Relaxed structures from a DFT study of CHCCCH adsorbed on Mo(110)

They can include metastable forms and reference structures, such as a clean host or a free molecule. Learned potentials proposed many of the starting structures, and made any amorphous part.

A slab (C4H2Mo64), relaxed in rev-vdW-DF2 with the first 32 atoms held:
70
Lattice="10.9074 0 0 -3.6358 10.2836 0 0 0 22.5" pbc="T T F"
Mo 0 0 6
Mo 2.727 0 6
Mo 5.454 0 6
Mo 8.181 0 6
Mo -0.909 2.571 6
Mo 1.818 2.571 6
Mo 4.545 2.571 6
Mo 7.272 2.571 6
Mo -1.818 5.142 6
Mo 0.909 5.142 6
Mo 3.636 5.142 6
Mo 6.363 5.142 6
Mo -2.727 7.713 6
Mo 0 7.713 6
Mo 2.727 7.713 6
Mo 5.454 7.713 6
Mo 0.909 1.285 8.226
Mo 3.636 1.285 8.226
Mo 6.363 1.285 8.226
Mo 9.089 1.285 8.226
Mo 0 3.856 8.226
Mo 2.727 3.856 8.226
Mo 5.454 3.856 8.226
Mo 8.181 3.856 8.226
Mo -0.909 6.427 8.226
Mo 1.818 6.427 8.226
Mo 4.545 6.427 8.226
Mo 7.272 6.427 8.226
Mo -1.818 8.998 8.226
Mo 0.909 8.998 8.226
Mo 3.636 8.998 8.226
Mo 6.363 8.998 8.226
Mo 1.804 2.542 10.433
Mo 9.993 2.567 10.45
Mo -1.812 5.146 10.45
Mo 6.376 5.171 10.433
Mo 5.442 0.009 10.479
Mo 4.529 2.577 10.499
Mo 7.274 2.576 10.465
Mo 0.906 5.136 10.465
Mo 3.651 5.136 10.499
Mo -2.721 7.722 10.462
Mo -0.004 7.718 10.452
Mo 2.739 7.704 10.479
Mo 5.465 7.721 10.453
Mo -0.92 10.276 10.453
Mo 4.549 10.278 10.452
Mo 7.266 10.274 10.461
Mo 6.41 1.23 12.642
Mo 0.911 1.292 12.578
Mo 9.086 1.281 12.602
Mo 8.221 3.842 12.609
Mo -0.04 3.87 12.609
Mo -0.905 6.432 12.602
Mo 7.269 6.421 12.578
Mo 1.771 6.482 12.642
Mo -1.796 9.034 12.592
Mo 0.921 9.009 12.603
Mo 3.624 8.988 12.604
Mo 6.341 8.962 12.592
Mo 3.653 1.303 12.709
Mo 2.601 3.832 12.667
Mo 5.579 3.88 12.667
Mo 4.527 6.41 12.709
C 4.114 3.145 14.146
C 4.067 4.567 14.146
C 5.173 2.192 14.168
C 3.007 5.52 14.168
H 5.694 2.012 15.123
H 2.486 5.7 15.123

A slab (C4H2Mo64), relaxed in rev-vdW-DF2 with the first 32 atoms held:
70
Lattice="10.9074 0 0 -3.6358 10.2836 0 0 0 22.5" pbc="T T F"
Mo 0 0 6
Mo 2.727 0 6
Mo 5.454 0 6
Mo 8.181 0 6
Mo -0.909 2.571 6
Mo 1.818 2.571 6
Mo 4.545 2.571 6
Mo 7.272 2.571 6
Mo -1.818 5.142 6
Mo 0.909 5.142 6
Mo 3.636 5.142 6
Mo 6.363 5.142 6
Mo -2.727 7.713 6
Mo 0 7.713 6
Mo 2.727 7.713 6
Mo 5.454 7.713 6
Mo 0.909 1.285 8.226
Mo 3.636 1.285 8.226
Mo 6.363 1.285 8.226
Mo 9.089 1.285 8.226
Mo 0 3.856 8.226
Mo 2.727 3.856 8.226
Mo 5.454 3.856 8.226
Mo 8.181 3.856 8.226
Mo -0.909 6.427 8.226
Mo 1.818 6.427 8.226
Mo 4.545 6.427 8.226
Mo 7.272 6.427 8.226
Mo -1.818 8.998 8.226
Mo 0.909 8.998 8.226
Mo 3.636 8.998 8.226
Mo 6.363 8.998 8.226
Mo 4.559 2.555 10.444
Mo 7.278 2.571 10.449
Mo -0.01 7.718 10.45
Mo -0.913 10.275 10.449
Mo 8.186 0.004 10.478
Mo -0.899 2.57 10.48
Mo 1.813 2.561 10.457
Mo 0.918 5.145 10.478
Mo 6.359 5.147 10.466
Mo 3.636 5.154 10.471
Mo 9.078 5.153 10.451
Mo 2.732 7.713 10.473
Mo 5.462 7.719 10.46
Mo 8.173 7.715 10.451
Mo -3.631 10.28 10.467
Mo 1.823 10.279 10.45
Mo 3.682 1.234 12.602
Mo 6.374 1.286 12.621
Mo 9.081 1.305 12.599
Mo 2.883 3.725 12.634
Mo 5.542 3.784 12.606
Mo 8.17 3.879 12.621
Mo -0.103 3.96 12.649
Mo 7.214 6.42 12.611
Mo -0.988 6.473 12.6
Mo -1.839 9.033 12.609
Mo 0.912 8.978 12.611
Mo 3.624 8.994 12.59
Mo 6.364 8.969 12.601
Mo 0.968 1.283 12.705
Mo 4.476 6.359 12.672
Mo 1.706 6.49 12.681
C 3.004 5.426 14.139
C 1.749 4.745 14.179
C 1.292 3.447 14.289
C 0.322 2.473 14.388
H 3.587 5.543 15.068
H -0.331 2.362 15.26
